Relaxed structures from a DFT study of gaseous [LiBr]2; name: lithium bromide dimer

They can include metastable forms and fragments. An ion may have rearranged or come apart. Learned potentials proposed many of the starting structures.

The neutral form of (LiBr)2 (2 Br and 2 Li atoms, singlet), relaxed in ωB97X-D3(BJ):
4
pbc="F F F"
Li -1.104 0.718 0.096
Br -1.054 -1.592 -0.22
Li 1.104 -0.718 -0.095
Br 1.054 1.592 0.219

The cation of (LiBr)2 (2 Br and 2 Li atoms, charge +1, doublet), relaxed in ωB97X-D3(BJ):
4
pbc="F F F"
Li -1.58 1.065 -0.138
Br -0.786 -1.225 0.108
Li 1.581 -0.983 -0.426
Br 0.785 1.143 0.456

The anion of (LiBr)2 (2 Br and 2 Li atoms, charge -1, doublet), relaxed in ωB97X-D3(BJ):
4
pbc="F F F"
Li -1.462 0.756 2.432
Br -1.583 -0.122 0.231
Li 0.551 -0.233 -0.756
Br 2.494 -0.4 -1.908
